Relaxed structures from a DFT study of an adlayer of IrCp on Si-terminated IrSi(011) (axes b < a < c)

They can include metastable forms and reference structures, such as a clean host or a free molecule. Learned potentials proposed many of the starting structures, and made any amorphous part.

A slab (C30H30Ir54Si48), relaxed in rev-vdW-DF2 with the first 48 atoms held:
162
Lattice="13.176 0 0 -5.5698 11.9409 0 0 0 27.5" pbc="T T F"
Si 6.923 2.416 6
Si -0.296 2.818 6
Si 2.237 5.401 6
Si 8.194 5.803 6
Si -2.449 8.386 6
Si 3.507 8.788 6
Si 6.04 11.371 6
Si -1.179 11.774 6
Ir 0.398 0.6 6.788
Ir 4.62 2.107 6.788
Ir 8.888 3.585 6.788
Ir -0.066 5.092 6.788
Ir 4.201 6.571 6.788
Ir 8.423 8.078 6.788
Ir -0.485 9.556 6.788
Ir 3.737 11.063 6.788
Ir 6.696 0.194 7.05
Ir 10.963 1.672 7.05
Ir 2.009 3.179 7.05
Ir 6.277 4.657 7.05
Ir -2.677 6.164 7.05
Ir 1.59 7.643 7.05
Ir 5.812 9.15 7.05
Ir -3.096 10.628 7.05
Si 2.703 0.961 7.837
Si 8.66 1.364 7.837
Si 11.193 3.947 7.837
Si 3.973 4.349 7.837
Si 6.506 6.932 7.837
Si -0.713 7.334 7.837
Si 1.82 9.917 7.837
Si 7.777 10.319 7.837
Si 12.434 0.724 8.916
Si 5.215 1.126 8.916
Si 7.747 3.709 8.916
Si 0.528 4.111 8.916
Si 3.061 6.694 8.916
Si 9.018 7.096 8.916
Si -1.625 9.68 8.916
Si 4.331 10.082 8.916
Ir 10.131 0.415 9.704
Ir 1.222 1.894 9.704
Ir 5.444 3.401 9.704
Ir 9.712 4.879 9.704
Ir 0.758 6.386 9.704
Ir 5.025 7.864 9.704
Ir -3.929 9.371 9.704
Ir 0.339 10.849 9.704
Ir 7.517 1.511 9.906
Ir 11.777 2.942 9.935
Ir -1.853 7.463 9.922
Ir 2.435 8.927 9.917
Ir 6.642 10.49 9.917
Ir -2.27 11.918 9.903
Ir 2.846 4.507 9.972
Ir 7.114 5.944 9.97
Si 7.298 8.258 10.631
Si 2.621 11.24 10.629
Si 3.511 2.267 10.678
Si -1.139 5.206 10.725
Si 0.116 8.611 10.661
Si -4.555 11.602 10.687
Si 9.527 2.593 10.754
Si 4.835 5.623 10.753
Si -0.054 2.06 11.818
Si -3.337 8.296 11.838
Si -0.855 10.943 11.832
Si 6.043 2.419 11.866
Si 8.504 4.974 11.868
Si 1.316 5.353 11.91
Si 3.856 7.894 11.894
Si 5.105 11.391 11.86
Ir 6.766 0.197 12.41
Ir 2.006 3.122 12.445
Ir -2.619 6.094 12.368
Ir 1.515 7.64 12.37
Ir 5.817 9.142 12.354
Ir -3.171 10.642 12.482
Ir 6.202 4.692 12.57
Ir 7.792 7.176 12.649
Ir 3.155 10.114 12.601
Ir 4.096 1.193 12.69
Ir 8.309 2.716 12.739
Ir -1.059 8.664 12.74
Ir 7.362 11.75 12.707
Ir 10.924 1.683 12.85
Ir 3.618 5.689 12.792
Ir -0.61 4.238 12.925
Si 8.124 9.475 13.313
Si 1.896 0.806 13.396
Si 0.827 9.989 13.412
Si 4.257 3.402 13.505
Si 8.97 0.433 13.556
Si 10.184 3.88 13.555
Si -0.426 6.504 13.775
Si 5.636 6.771 13.843
Ir 0.252 2.046 14.481
Ir 0.863 8.133 14.869
Ir 6.65 8.639 14.9
Ir -2.274 5.525 14.978
Ir 2.034 11.104 15.029
Ir 5.027 4.818 15.133
H 7.107 1.784 15.303
H 9.428 7.967 15.275
H 3.768 8.306 15.347
H 6.932 11.473 15.315
H 8.114 5.631 15.5
H 0.896 4.54 15.828
H 2.705 2.491 15.904
C 9.741 7.135 15.894
C 2.845 8.325 15.924
C 6.811 10.587 15.93
C 9.039 5.881 16.014
H 2.43 6.131 16.041
H 4.584 10.408 15.992
C 7.388 1.043 16.055
C 1.643 2.421 16.117
C 0.694 3.502 16.08
C 2.118 7.145 16.281
C 5.553 9.995 16.268
C -0.587 2.948 16.411
H -1.521 3.497 16.4
H -4.251 9.935 16.363
C 0.938 1.22 16.472
H 9.509 1.612 16.534
C 7.855 9.764 16.464
H 5.387 0.146 16.577
H 1.39 0.241 16.598
C -0.443 1.555 16.642
H 7.262 3.544 16.618
C 2.274 9.531 16.558
H 4.887 2.289 16.701
C -2.269 7.079 16.707
C 6.445 0.256 16.823
C 8.592 1.112 16.85
C 5.037 3.354 16.845
C 6.305 4.023 16.794
H -1.539 7.877 16.775
H 11.929 0.878 16.915
C 9.813 5.039 16.888
C 0.949 7.581 17.006
C 0.967 8.999 17.039
C 4.034 4.337 17.118
C 6.084 5.405 17.091
H 6.844 6.173 17.132
C 5.83 8.825 17.051
H 9.547 4.034 17.212
C 7.244 8.673 17.161
H 2.975 4.162 17.268
C 4.688 5.6 17.271
C -2.195 5.775 17.288
H 2.857 10.134 17.282
H 4.181 6.524 17.516
H 0.212 6.928 17.461
H 5.084 8.185 17.505
H 0.21 9.608 17.529
H 7.777 7.907 17.717
H -1.421 5.407 17.958
C 7.028 0.018 18.111
C 8.337 0.514 18.104
H 9.056 0.416 18.917
H 0.991 11.421 18.934

A slab (C30H30Ir54Si48), relaxed in rev-vdW-DF2 with the first 48 atoms held:
162
Lattice="13.176 0 0 -5.5698 11.9409 0 0 0 27.5" pbc="T T F"
Si 6.923 2.416 6
Si -0.296 2.818 6
Si 2.237 5.401 6
Si 8.194 5.803 6
Si -2.449 8.386 6
Si 3.507 8.788 6
Si 6.04 11.371 6
Si -1.179 11.774 6
Ir 0.398 0.6 6.788
Ir 4.62 2.107 6.788
Ir 8.888 3.585 6.788
Ir -0.066 5.092 6.788
Ir 4.201 6.571 6.788
Ir 8.423 8.078 6.788
Ir -0.485 9.556 6.788
Ir 3.737 11.063 6.788
Ir 6.696 0.194 7.05
Ir 10.963 1.672 7.05
Ir 2.009 3.179 7.05
Ir 6.277 4.657 7.05
Ir -2.677 6.164 7.05
Ir 1.59 7.643 7.05
Ir 5.812 9.15 7.05
Ir -3.096 10.628 7.05
Si 2.703 0.961 7.837
Si 8.66 1.364 7.837
Si 11.193 3.947 7.837
Si 3.973 4.349 7.837
Si 6.506 6.932 7.837
Si -0.713 7.334 7.837
Si 1.82 9.917 7.837
Si 7.777 10.319 7.837
Si 12.434 0.724 8.916
Si 5.215 1.126 8.916
Si 7.747 3.709 8.916
Si 0.528 4.111 8.916
Si 3.061 6.694 8.916
Si 9.018 7.096 8.916
Si -1.625 9.68 8.916
Si 4.331 10.082 8.916
Ir 10.131 0.415 9.704
Ir 1.222 1.894 9.704
Ir 5.444 3.401 9.704
Ir 9.712 4.879 9.704
Ir 0.758 6.386 9.704
Ir 5.025 7.864 9.704
Ir -3.929 9.371 9.704
Ir 0.339 10.849 9.704
Ir 7.519 1.513 9.922
Ir 11.771 2.932 9.913
Ir -1.847 7.464 9.911
Ir 2.434 8.93 9.943
Ir 6.645 10.492 9.912
Ir -2.273 11.92 9.906
Ir 2.849 4.513 9.978
Ir 7.114 5.944 9.974
Si 7.298 8.261 10.623
Si 2.634 11.238 10.632
Si 3.503 2.275 10.687
Si -1.123 5.189 10.732
Si 0.123 8.6 10.688
Si -4.555 11.605 10.696
Si 9.531 2.601 10.751
Si 4.843 5.625 10.758
Si -0.038 2.105 11.815
Si -3.36 8.321 11.829
Si -0.882 10.968 11.816
Si 5.136 11.411 11.843
Si 6.057 2.428 11.867
Si 8.518 4.996 11.864
Si 1.346 5.404 11.911
Si 3.863 7.914 11.92
Ir 5.827 9.164 12.339
Ir 6.755 0.184 12.409
Ir -2.597 6.122 12.354
Ir 2.009 3.153 12.487
Ir 1.517 7.707 12.505
Ir -3.184 10.663 12.518
Ir 6.228 4.694 12.595
Ir 7.79 7.185 12.645
Ir 3.174 10.169 12.645
Ir 4.099 1.215 12.697
Ir -1.113 8.694 12.728
Ir 7.367 11.777 12.715
Ir 10.955 1.735 12.847
Ir 8.335 2.746 12.754
Ir 3.638 5.689 12.791
Ir -0.556 4.283 12.975
Si 8.1 9.487 13.318
Si 1.899 0.833 13.403
Si 0.817 9.945 13.353
Si 9.005 0.474 13.465
Si 4.271 3.417 13.522
Si 10.231 3.944 13.544
Si -0.4 6.599 13.674
Si 5.643 6.745 13.839
Ir 0.25 2.046 14.5
Ir 6.612 8.626 14.895
H 6.584 2.113 14.988
Ir -2.209 5.643 14.968
Ir 1.835 11.284 15.006
Ir 1.145 8.425 15.124
Ir 5.036 4.801 15.178
H 2.271 5.759 15.156
H 6.613 11.475 15.237
H -3.662 8.104 15.296
H 8.132 5.785 15.395
H 3.89 7.868 15.513
C 6.819 1.313 15.687
C 2.062 6.591 15.826
H 4.842 0.255 15.932
H 0.931 4.465 15.883
C 9.051 5.996 15.938
C 9.783 7.238 15.891
C 6.602 10.595 15.875
H 2.678 2.398 16.013
C 2.938 7.714 16.01
H 4.408 10.172 16.013
H 9.005 1.667 16.116
C 0.687 3.446 16.133
C 5.891 0.346 16.208
C 1.607 2.345 16.191
H -4.388 10.15 16.228
C 8.105 1.08 16.3
C 5.424 9.883 16.28
C -0.621 2.933 16.423
H -1.534 3.513 16.386
C 7.744 9.894 16.393
C 0.858 1.164 16.508
H 1.277 0.174 16.64
C -0.517 1.534 16.644
H 7.244 3.585 16.732
H 0.075 6.105 16.728
C 0.925 6.774 16.681
C -2.255 7.117 16.739
H 4.826 2.341 16.845
C 9.772 5.108 16.812
H 11.835 0.871 16.887
C 5.005 3.403 16.949
C 6.282 4.06 16.889
H -1.505 7.892 16.87
C 2.324 8.572 16.994
H 9.474 4.099 17.089
C 5.852 8.777 17.088
C 7.274 8.77 17.142
C 1.058 11.437 17.099
C 4.011 4.396 17.189
C 6.072 5.449 17.159
H 6.842 6.21 17.185
C 2.421 11.898 17.168
H 2.948 4.231 17.323
C 4.678 5.649 17.331
C -2.242 5.796 17.294
C 1.081 7.99 17.405
H 2.767 9.473 17.394
H 4.17 6.572 17.571
H 5.205 8.078 17.598
H 7.899 8.065 17.684
H 0.635 10.607 17.654
H 3.213 11.498 17.796
H -1.52 5.395 18.002
H 0.399 8.384 18.154

A slab (C35H35Ir55Si48), relaxed in rev-vdW-DF2 with the first 48 atoms held:
173
Lattice="13.176 0 0 -5.5698 11.9409 0 0 0 27.5" pbc="T T F"
Si 6.923 2.416 6
Si -0.296 2.818 6
Si 2.237 5.401 6
Si 8.194 5.803 6
Si -2.449 8.386 6
Si 3.507 8.788 6
Si 6.04 11.371 6
Si -1.179 11.774 6
Ir 0.398 0.6 6.788
Ir 4.62 2.107 6.788
Ir 8.888 3.585 6.788
Ir -0.066 5.092 6.788
Ir 4.201 6.571 6.788
Ir 8.423 8.078 6.788
Ir -0.485 9.556 6.788
Ir 3.737 11.063 6.788
Ir 6.696 0.194 7.05
Ir 10.963 1.672 7.05
Ir 2.009 3.179 7.05
Ir 6.277 4.657 7.05
Ir -2.677 6.164 7.05
Ir 1.59 7.643 7.05
Ir 5.812 9.15 7.05
Ir -3.096 10.628 7.05
Si 2.703 0.961 7.837
Si 8.66 1.364 7.837
Si 11.193 3.947 7.837
Si 3.973 4.349 7.837
Si 6.506 6.932 7.837
Si -0.713 7.334 7.837
Si 1.82 9.917 7.837
Si 7.777 10.319 7.837
Si 12.434 0.724 8.916
Si 5.215 1.126 8.916
Si 7.747 3.709 8.916
Si 0.528 4.111 8.916
Si 3.061 6.694 8.916
Si 9.018 7.096 8.916
Si -1.625 9.68 8.916
Si 4.331 10.082 8.916
Ir 10.131 0.415 9.704
Ir 1.222 1.894 9.704
Ir 5.444 3.401 9.704
Ir 9.712 4.879 9.704
Ir 0.758 6.386 9.704
Ir 5.025 7.864 9.704
Ir -3.929 9.371 9.704
Ir 0.339 10.849 9.704
Ir 11.783 2.945 9.948
Ir -1.84 7.492 9.933
Ir 2.427 8.939 9.914
Ir 6.651 10.492 9.91
Ir -2.273 11.902 9.924
Ir 7.536 1.532 9.97
Ir 2.847 4.51 9.962
Ir 7.115 5.943 9.97
Si 7.306 8.256 10.631
Si 3.519 2.265 10.669
Si -1.175 5.229 10.707
Si 4.835 5.63 10.735
Si 0.122 8.624 10.677
Si 2.619 11.236 10.681
Si -4.54 11.576 10.726
Si 9.548 2.624 10.78
Si -0.042 2.073 11.806
Si -3.359 8.358 11.834
Si -0.863 10.954 11.789
Si 6.039 2.416 11.879
Si 8.492 4.96 11.899
Si 1.291 5.369 11.888
Si 3.876 7.929 11.884
Si 5.156 11.461 11.86
Ir -2.69 6.138 12.342
Ir 5.82 9.188 12.322
Ir 6.715 0.159 12.446
Ir 2.002 3.148 12.41
Ir 1.544 7.679 12.376
Ir 6.185 4.709 12.557
Ir 4.072 1.222 12.732
Ir 7.779 7.213 12.678
Ir 3.234 10.187 12.687
Ir -3.114 10.653 12.714
Ir 10.962 1.745 12.819
Ir 8.305 2.701 12.76
Ir 3.597 5.704 12.754
Ir -1.091 8.732 12.769
Ir 7.402 11.753 12.751
Ir -0.679 4.271 12.885
Si 1.848 0.902 13.394
Si 8.145 9.475 13.393
Si 4.246 3.439 13.507
Si 1.087 9.772 13.547
Si 8.919 0.438 13.583
Si -0.477 6.504 13.588
Si 10.149 3.81 13.833
Si 5.586 6.816 13.807
Ir -0.749 11.041 14.391
Ir 0.218 2.139 14.49
Ir -2.311 5.686 14.949
Ir 0.682 7.943 14.938
Ir 6.514 8.731 14.872
Ir 5.025 4.859 15.121
H 5.998 11.601 15.132
Ir 9.444 1.868 15.234
H 6.249 1.352 15.36
H 3.332 8.169 15.438
H 2.237 5.772 15.55
H 8.291 6.717 15.525
H -2.91 8.55 15.458
H 3.582 1.425 15.708
C 5.633 0.555 15.772
H 2.475 3.346 15.789
H 0.185 4.766 15.798
C 6.195 10.728 15.755
C 4.206 0.571 15.931
C 0.279 3.717 16.042
C 9.247 6.614 16.03
C -2.886 7.611 16.01
H -4.756 10.75 16.01
C 1.494 2.955 16.051
C 2.536 7.913 16.137
H 4.141 9.905 16.061
C 1.926 6.596 16.194
C 7.466 10.287 16.246
H 1.553 10.88 16.237
C 0.523 11.212 16.212
C 5.202 9.824 16.255
C -0.789 2.846 16.439
H 7.447 3.93 16.364
C -1.775 11.225 16.43
C 1.16 1.615 16.457
H 11.34 3.12 16.537
H 1.848 0.798 16.627
C -0.603 10.442 16.641
C -0.245 1.556 16.671
C 6.489 4.332 16.682
H -2.784 10.904 16.674
H 3.317 11.601 16.679
C 9.713 5.515 16.834
H 6.839 6.539 16.822
C -1.799 7.113 16.785
H 5.232 2.481 16.922
C 5.305 3.559 16.927
C 6.162 5.704 16.917
H 12.371 0.689 16.985
H 7.302 1.801 16.994
H -0.846 7.594 16.977
C 9.203 0.61 17.096
H 9.173 4.608 17.069
C 5.859 8.867 17.097
C 7.258 9.127 17.063
H -0.56 9.456 17.087
C 8.361 1.782 17.22
C 4.24 4.458 17.23
C 4.769 5.784 17.211
C -2.133 5.807 17.26
H 4.177 6.67 17.407
C 2.269 8.556 17.389
H 3.225 4.199 17.509
C 1.338 6.467 17.496
H 8.029 8.571 17.59
H 5.372 8.111 17.697
H 2.603 9.546 17.697
H -1.512 5.178 17.892
H 0.815 5.59 17.874
C 10.236 0.722 18.077
C 1.538 7.662 18.202
C 8.929 2.577 18.272
H 5.427 11.91 18.273
H 8.501 3.498 18.664
C 10.067 1.929 18.774
H 1.171 7.879 19.205
H 10.714 2.301 19.568

A slab (C35H35Ir55Si48), relaxed in rev-vdW-DF2 with the first 48 atoms held:
173
Lattice="13.176 0 0 -5.5698 11.9409 0 0 0 27.5" pbc="T T F"
Si 6.923 2.416 6
Si -0.296 2.818 6
Si 2.237 5.401 6
Si 8.194 5.803 6
Si -2.449 8.386 6
Si 3.507 8.788 6
Si 6.04 11.371 6
Si -1.179 11.774 6
Ir 0.398 0.6 6.788
Ir 4.62 2.107 6.788
Ir 8.888 3.585 6.788
Ir -0.066 5.092 6.788
Ir 4.201 6.571 6.788
Ir 8.423 8.078 6.788
Ir -0.485 9.556 6.788
Ir 3.737 11.063 6.788
Ir 6.696 0.194 7.05
Ir 10.963 1.672 7.05
Ir 2.009 3.179 7.05
Ir 6.277 4.657 7.05
Ir -2.677 6.164 7.05
Ir 1.59 7.643 7.05
Ir 5.812 9.15 7.05
Ir -3.096 10.628 7.05
Si 2.703 0.961 7.837
Si 8.66 1.364 7.837
Si 11.193 3.947 7.837
Si 3.973 4.349 7.837
Si 6.506 6.932 7.837
Si -0.713 7.334 7.837
Si 1.82 9.917 7.837
Si 7.777 10.319 7.837
Si 12.434 0.724 8.916
Si 5.215 1.126 8.916
Si 7.747 3.709 8.916
Si 0.528 4.111 8.916
Si 3.061 6.694 8.916
Si 9.018 7.096 8.916
Si -1.625 9.68 8.916
Si 4.331 10.082 8.916
Ir 10.131 0.415 9.704
Ir 1.222 1.894 9.704
Ir 5.444 3.401 9.704
Ir 9.712 4.879 9.704
Ir 0.758 6.386 9.704
Ir 5.025 7.864 9.704
Ir -3.929 9.371 9.704
Ir 0.339 10.849 9.704
Ir 11.782 2.941 9.931
Ir -1.844 7.477 9.906
Ir 2.422 8.945 9.921
Ir 6.646 10.49 9.902
Ir -2.261 11.912 9.915
Ir 7.534 1.527 9.972
Ir 2.849 4.511 9.967
Ir 7.113 5.942 9.966
Si 7.299 8.254 10.613
Si 3.531 2.26 10.685
Si -1.148 5.213 10.708
Si 4.832 5.633 10.742
Si 0.131 8.615 10.709
Si 2.594 11.236 10.733
Si -4.545 11.593 10.701
Si 9.545 2.625 10.778
Si -0.035 2.098 11.801
Si -3.358 8.318 11.811
Si -0.816 10.947 11.808
Si 6.064 2.41 11.892
Si 8.498 4.965 11.882
Si 1.328 5.403 11.89
Si 3.84 7.934 11.895
Si 5.137 11.444 11.862
Ir -2.66 6.099 12.33
Ir 5.817 9.172 12.311
Ir 2.024 3.152 12.421
Ir 6.744 0.193 12.535
Ir 1.489 7.73 12.495
Ir 6.18 4.715 12.561
Ir 7.786 7.2 12.649
Ir -3.151 10.652 12.597
Ir 4.103 1.213 12.749
Ir -1.17 8.723 12.697
Ir 3.229 10.174 12.726
Ir 7.39 11.778 12.72
Ir 10.954 1.753 12.782
Ir 8.329 2.744 12.777
Ir 3.59 5.72 12.768
Ir -0.61 4.277 12.902
Si 8.13 9.487 13.314
Si 1.864 0.883 13.365
Si 4.265 3.444 13.506
Si -0.378 6.59 13.528
Si 8.937 0.444 13.576
Si 10.237 3.881 13.762
Si 5.605 6.837 13.793
Si 1.244 9.653 13.927
Ir -0.743 10.837 14.316
Ir 0.274 2.154 14.49
Ir -2.135 5.797 14.916
Ir 6.575 8.724 14.851
Ir 4.99 4.908 15.113
H 6.248 11.63 15.096
Ir 9.493 1.907 15.186
H -3.353 8.389 15.274
H 8.232 6.194 15.366
H 1.707 6.361 15.386
H 3.535 8.255 15.397
H 3.533 1.017 15.459
H 6.204 1.097 15.497
C 6.392 10.752 15.724
C 4.178 0.232 15.838
H 2.638 3.098 15.782
H 0.485 4.742 15.823
C -3.167 7.486 15.849
C 5.609 0.274 15.89
C 9.168 6.318 15.905
H 4.295 10.09 15.992
H -4.57 10.636 15.98
C 1.627 2.806 16.051
C 0.491 3.687 16.066
C 1.821 7.072 16.201
C 2.79 8.134 16.178
C 5.34 9.913 16.208
C 7.628 10.232 16.216
Ir 0.934 9.356 16.255
C -1.751 10.869 16.344
H 7.355 3.892 16.409
H -2.764 10.484 16.432
C 1.176 1.502 16.458
C -0.65 2.916 16.469
H 3.121 11.641 16.5
H 1.799 0.628 16.612
H 11.508 3.277 16.566
C -0.226 1.579 16.688
C 6.394 4.304 16.702
C -2.013 7.233 16.659
H 5.058 2.485 16.806
C 9.816 5.359 16.756
H -1.183 7.925 16.776
C 9.097 0.609 16.943
H 7.274 1.913 16.864
C 5.174 3.561 16.884
H 6.825 6.491 16.897
C 0.495 11.263 16.948
H 12.307 0.77 17
H 9.445 4.369 16.998
C 6.111 5.68 16.961
C 5.932 8.908 17.049
C 7.346 9.083 17.026
C 8.314 1.809 17.143
C 4.135 4.499 17.184
C 4.717 5.802 17.223
C -2.127 5.917 17.214
C -0.655 10.405 17.213
H 3.099 4.278 17.42
H 4.162 6.706 17.441
C 1.133 7.118 17.423
C 2.694 8.844 17.43
H 5.401 8.168 17.632
H 8.079 8.48 17.557
H 0.34 6.45 17.739
H 1.171 11.614 17.734
H 3.325 9.648 17.797
C 10.139 0.628 17.931
H -1.434 5.426 17.893
H 5.31 11.784 18.078
C 8.901 2.516 18.239
C 1.62 8.243 18.165
H -0.874 9.969 18.192
C 10.015 1.794 18.701
H 8.515 3.437 18.675
H 1.275 8.564 19.146
H 10.68 2.095 19.51

A slab (C35H35Ir55Si48), relaxed in rev-vdW-DF2 with the first 48 atoms held:
173
Lattice="13.176 0 0 -5.5698 11.9409 0 0 0 27.5" pbc="T T F"
Si 6.923 2.416 6
Si -0.296 2.818 6
Si 2.237 5.401 6
Si 8.194 5.803 6
Si -2.449 8.386 6
Si 3.507 8.788 6
Si 6.04 11.371 6
Si -1.179 11.774 6
Ir 0.398 0.6 6.788
Ir 4.62 2.107 6.788
Ir 8.888 3.585 6.788
Ir -0.066 5.092 6.788
Ir 4.201 6.571 6.788
Ir 8.423 8.078 6.788
Ir -0.485 9.556 6.788
Ir 3.737 11.063 6.788
Ir 6.696 0.194 7.05
Ir 10.963 1.672 7.05
Ir 2.009 3.179 7.05
Ir 6.277 4.657 7.05
Ir -2.677 6.164 7.05
Ir 1.59 7.643 7.05
Ir 5.812 9.15 7.05
Ir -3.096 10.628 7.05
Si 2.703 0.961 7.837
Si 8.66 1.364 7.837
Si 11.193 3.947 7.837
Si 3.973 4.349 7.837
Si 6.506 6.932 7.837
Si -0.713 7.334 7.837
Si 1.82 9.917 7.837
Si 7.777 10.319 7.837
Si 12.434 0.724 8.916
Si 5.215 1.126 8.916
Si 7.747 3.709 8.916
Si 0.528 4.111 8.916
Si 3.061 6.694 8.916
Si 9.018 7.096 8.916
Si -1.625 9.68 8.916
Si 4.331 10.082 8.916
Ir 10.131 0.415 9.704
Ir 1.222 1.894 9.704
Ir 5.444 3.401 9.704
Ir 9.712 4.879 9.704
Ir 0.758 6.386 9.704
Ir 5.025 7.864 9.704
Ir -3.929 9.371 9.704
Ir 0.339 10.849 9.704
Ir 11.784 2.945 9.947
Ir -1.842 7.49 9.935
Ir 2.428 8.937 9.914
Ir 6.649 10.491 9.913
Ir -2.273 11.902 9.922
Ir 7.534 1.531 9.97
Ir 2.846 4.51 9.963
Ir 7.114 5.941 9.97
Si 7.303 8.255 10.63
Si 3.517 2.265 10.668
Si -1.173 5.227 10.707
Si 4.835 5.628 10.737
Si 0.125 8.622 10.672
Si 2.618 11.236 10.68
Si -4.54 11.577 10.722
Si 9.548 2.624 10.775
Si -0.044 2.07 11.805
Si -3.367 8.346 11.832
Si -0.868 10.949 11.786
Si 6.032 2.413 11.879
Si 8.486 4.954 11.899
Si 1.287 5.368 11.891
Si 3.872 7.924 11.886
Si 5.151 11.452 11.859
Ir -2.692 6.127 12.342
Ir 5.818 9.18 12.331
Ir 6.709 0.152 12.445
Ir 1.999 3.144 12.41
Ir 1.538 7.68 12.38
Ir 6.179 4.706 12.562
Ir 4.068 1.216 12.728
Ir 7.774 7.206 12.673
Ir -1.102 8.723 12.749
Ir 3.232 10.182 12.683
Ir -3.123 10.649 12.701
Ir 7.395 11.748 12.741
Ir 10.957 1.74 12.809
Ir 8.298 2.691 12.751
Ir 3.59 5.699 12.752
Ir -0.677 4.266 12.886
Si 1.841 0.896 13.387
Si 8.138 9.471 13.383
Si 4.241 3.433 13.507
Si 1.081 9.776 13.532
Si 8.915 0.431 13.579
Si -0.486 6.504 13.597
Si 10.147 3.798 13.818
Si 5.582 6.814 13.811
Ir -0.765 11.023 14.385
Ir 0.213 2.128 14.49
Ir -2.313 5.665 14.947
Ir 0.646 7.97 14.938
Ir 6.534 8.711 14.881
Ir 5 4.864 15.122
Ir 9.431 1.863 15.227
H 5.924 11.552 15.165
H 6.165 1.373 15.37
H 3.298 8.22 15.447
H 2.213 5.82 15.547
H 8.26 6.641 15.462
H -2.963 8.502 15.455
H 3.501 1.363 15.704
C 5.574 0.555 15.776
H 2.477 3.292 15.816
H 0.209 4.751 15.804
C 6.191 10.693 15.781
C 4.148 0.527 15.931
H -4.752 10.803 15.901
C 0.285 3.699 16.048
C 9.204 6.551 15.992
C -2.939 7.559 16.002
C 1.488 2.917 16.067
C 2.506 7.958 16.147
C 1.89 6.641 16.188
H 4.194 9.802 16.24
C 7.505 10.305 16.198
H 1.539 10.92 16.235
C 0.5 11.223 16.211
C -0.801 2.844 16.433
H 7.341 3.808 16.422
C 5.267 9.756 16.351
C -1.799 11.168 16.425
C 1.127 1.581 16.466
H 11.331 3.132 16.518
H 1.798 0.752 16.644
C -0.604 10.419 16.638
H 3.336 11.563 16.631
C -0.281 1.545 16.663
C 6.402 4.265 16.716
H -2.8 10.82 16.667
C 9.661 5.453 16.802
H 6.881 6.45 16.83
C -1.868 7.07 16.804
C 6.152 5.659 16.921
H 12.318 0.685 16.965
H 7.278 1.733 16.968
H 5.035 2.494 16.959
C 5.17 3.566 16.954
H 9.126 4.536 17.012
H -0.926 7.562 17.021
C 7.392 9.141 17.026
C 9.198 0.57 17.072
H -0.531 9.434 17.085
C 8.338 1.731 17.196
C 4.156 4.533 17.22
C 4.761 5.826 17.189
C 6.01 8.83 17.153
C -2.2 5.759 17.266
H 4.22 6.751 17.356
C 2.239 8.589 17.404
H 3.121 4.343 17.479
C 1.289 6.507 17.485
H 8.215 8.615 17.504
H 2.571 9.576 17.723
H 5.593 8.062 17.791
H -1.589 5.133 17.91
H 0.754 5.632 17.851
C 10.214 0.686 18.068
C 1.494 7.694 18.203
C 8.885 2.525 18.262
H 5.411 11.881 18.27
H 8.444 3.441 18.652
C 10.023 1.887 18.773
H 1.12 7.905 19.206
H 10.656 2.259 19.578
